Relaxed crystal structures

CeRh2Hg (Fm-3m), relaxed in PBE:
{"group": "Fm-3m", "cell": {"a": 6.717}, "sites": [["Ce", "4a", 0, 0, 0], ["Hg", "4b", 0.5, 0.5, 0.5], ["Rh", "8c", 0.25, 0.25, 0.25]]}
